Relaxed structures: Si0.75Ge0.25/Si0.1875Ge0.8125 on Si0.25Ge0.75(001)

Each layer is strained to the substrate's lattice, and an alloy is one quasirandom cell.

A superlattice of the two layers (Ge50Si46), relaxed in r2SCAN:
96
Lattice="7.9139 0 0 0 7.9139 0 0 0 33.0086" pbc="T T T"
Si 0.003 0.006 0.706
Si 3.953 -0.001 0.684
Si 0.023 3.955 0.665
Si 3.933 3.961 0.652
Si 5.922 0.026 2.006
Ge 5.928 3.931 1.993
Si 1.985 3.967 2.006
Si 1.99 7.906 2.018
Si 2.009 1.979 3.325
Si 5.904 1.959 3.358
Si 1.984 5.936 3.359
Ge 5.929 5.958 3.383
Ge 0.004 1.97 4.671
Si 3.951 1.997 4.696
Si 0.031 5.942 4.704
Si 3.924 5.918 4.727
Ge 3.952 0.008 6.079
Ge 0.027 3.975 6.07
Si 3.931 3.95 6.051
Ge 0.005 7.894 6.101
Si 2.007 3.932 7.429
Ge 5.906 3.961 7.446
Si 1.983 0.025 7.452
Si 5.931 7.911 7.469
Si 1.983 1.978 8.777
Si 5.932 1.959 8.805
Ge 1.988 5.936 8.785
Si 5.929 5.957 8.814
Si 0.011 1.977 10.116
Si 3.947 1.972 10.121
Si 7.899 5.938 10.144
Si 3.975 5.942 10.151
Si 0.026 3.95 11.447
Si 3.932 3.953 11.442
Si 0.005 0.009 11.467
Si 3.952 0.005 11.466
Si 5.93 0.024 12.783
Ge 5.932 3.931 12.783
Si 1.983 3.958 12.804
Si 1.984 7.912 12.803
Si 2.007 1.972 14.13
Si 5.908 1.952 14.141
Si 1.98 5.941 14.145
Ge 5.934 5.962 14.167
Si 3.96 1.969 15.483
Ge 7.911 1.966 15.47
Si 0.032 5.944 15.495
Si 3.925 5.943 15.503
Ge 3.971 0 16.887
Ge 0.005 3.976 16.857
Ge 3.952 3.953 16.85
Ge 7.899 7.891 16.896
Ge 1.976 0.028 18.31
Ge 1.974 3.927 18.29
Ge 5.939 3.987 18.277
Si 5.937 7.884 18.279
Ge 5.945 1.951 19.648
Si 1.968 1.985 19.692
Ge 1.97 5.928 19.689
Si 5.942 5.961 19.655
Ge 3.94 1.981 21.047
Ge 3.991 5.934 21.05
Ge 0.016 1.981 21.095
Ge 7.877 5.934 21.094
Ge 3.958 0.001 22.464
Si 7.911 0 22.462
Ge 3.989 3.957 22.482
Si 7.883 3.957 22.481
Ge 5.964 0.005 23.853
Ge 1.95 3.961 23.855
Si 5.963 3.953 23.853
Ge 1.949 7.91 23.853
Ge 5.945 2.007 25.249
Ge 5.946 5.907 25.249
Ge 1.969 1.974 25.284
Ge 1.969 5.939 25.284
Ge 3.973 1.978 26.684
Ge 7.898 1.978 26.701
Ge 3.965 5.934 26.683
Ge 7.907 5.934 26.701
Ge 3.959 3.957 28.109
Ge 7.912 3.956 28.116
Ge 3.993 7.912 28.12
Ge 7.878 7.913 28.128
Ge 1.978 0.026 29.514
Ge 1.978 3.93 29.535
Ge 5.936 3.984 29.54
Si 5.936 7.889 29.536
Si 1.979 1.969 30.911
Ge 5.936 1.951 30.909
Ge 1.976 5.944 30.917
Si 5.936 5.964 30.908
Ge 0.033 1.969 32.316
Ge 3.925 1.97 32.309
Ge 3.983 5.946 32.307
Ge 7.887 5.948 32.324
